Relaxed point defects in CoNb2N3 (P-62m)

Each is one defect in a periodic cell, named by the atoms that it adds and removes. Nearby atoms may have rearranged, and its site needn't be the most stable one. Unless it was free, the lattice is the bulk crystal's, which may come from another functional.

Li in place of one Co atom (Co15LiN48Nb32, net moment 26.2 μB), relaxed in r2SCAN:
96
Lattice="5.1271 -8.8804 0 -10.2542 0 0 0 0 -11.4135" pbc="T T T"
N -0.957 -7.2 -11.408
N 4.128 -7.151 -11.399
N -3.546 -6.142 -11.412
N 1.587 -6.109 -11.408
N -0.63 -4.452 -11.408
N -5.757 -4.429 -11.408
N -3.54 -2.771 -11.408
N 1.581 -2.739 -11.412
N -6.084 -1.68 -11.408
N -0.999 -1.73 -11.399
N -8.257 0 -11.399
N -3.162 0 -11.412
Nb -2.553 -7.402 -9.994
Nb 2.56 -7.391 -9.994
Nb -5.134 -5.913 -9.994
Nb 0 -5.92 -9.985
Nb -5.127 -2.96 -9.985
Nb -0.007 -2.968 -9.994
Nb -7.681 -1.478 -9.994
Nb -2.567 -1.49 -9.994
N -0.967 -7.202 -8.562
N 4.16 -7.205 -8.576
N -3.534 -6.121 -8.565
N 1.594 -6.117 -8.562
N -5.754 -4.438 -8.562
N -0.627 -4.442 -8.562
N -3.533 -2.764 -8.562
N 1.593 -2.76 -8.565
N -6.094 -1.678 -8.562
N -0.967 -1.676 -8.576
N -8.319 0 -8.576
N -3.186 0 -8.565
Co -2.565 -4.443 -8.39
Co 2.562 -4.437 -8.39
Co -5.124 0 -8.39
Co 0 0 -8.355
Nb -2.565 -7.401 -7.135
Nb 2.564 -7.401 -7.135
Nb -5.127 -5.921 -7.135
Nb 0 -5.92 -7.13
Nb -5.127 -2.96 -7.13
Nb 0 -2.959 -7.135
Nb -7.692 -1.48 -7.135
Nb -2.563 -1.479 -7.135
Co -2.565 -4.442 -5.882
Co 2.563 -4.438 -5.882
Co -5.125 0 -5.882
Co 0 0 -5.88
N -0.971 -7.2 -5.7
N 4.157 -7.2 -5.704
N -3.533 -6.12 -5.702
N 1.594 -6.121 -5.7
N -5.75 -4.441 -5.7
N -0.623 -4.439 -5.7
N -3.533 -2.759 -5.7
N 1.594 -2.76 -5.702
N -6.098 -1.68 -5.7
N -0.97 -1.681 -5.704
N -8.313 0 -5.704
N -3.187 0 -5.702
Nb -2.569 -7.4 -4.276
Nb 2.566 -7.405 -4.276
Nb -5.124 -5.925 -4.276
Nb 0 -5.92 -4.282
Nb -5.127 -2.96 -4.282
Nb 0.003 -2.956 -4.276
Nb -7.696 -1.48 -4.276
Nb -2.561 -1.476 -4.276
N -0.97 -7.203 -2.86
N 4.169 -7.22 -2.854
N -3.532 -6.117 -2.854
N 1.595 -6.119 -2.86
N -5.753 -4.441 -2.86
N -0.626 -4.439 -2.86
N -3.532 -2.761 -2.86
N 1.595 -2.763 -2.854
N -6.097 -1.678 -2.86
N -0.958 -1.66 -2.854
N -8.337 0 -2.854
N -3.191 0 -2.854
Co 0 0 -2.882
Co -2.564 -4.442 -2.682
Co 2.563 -4.439 -2.682
Co -5.126 0 -2.682
Nb -2.556 -7.408 -1.421
Nb 2.566 -7.39 -1.421
Nb -5.137 -5.918 -1.421
Nb 0 -5.92 -1.428
Nb -5.127 -2.96 -1.428
Nb -0.01 -2.963 -1.421
Nb -7.684 -1.473 -1.421
Nb -2.561 -1.49 -1.421
Co -2.574 -4.459 -0.173
Co 2.553 -4.421 -0.173
Co -5.105 0 -0.173
Li 0 0 -0.023
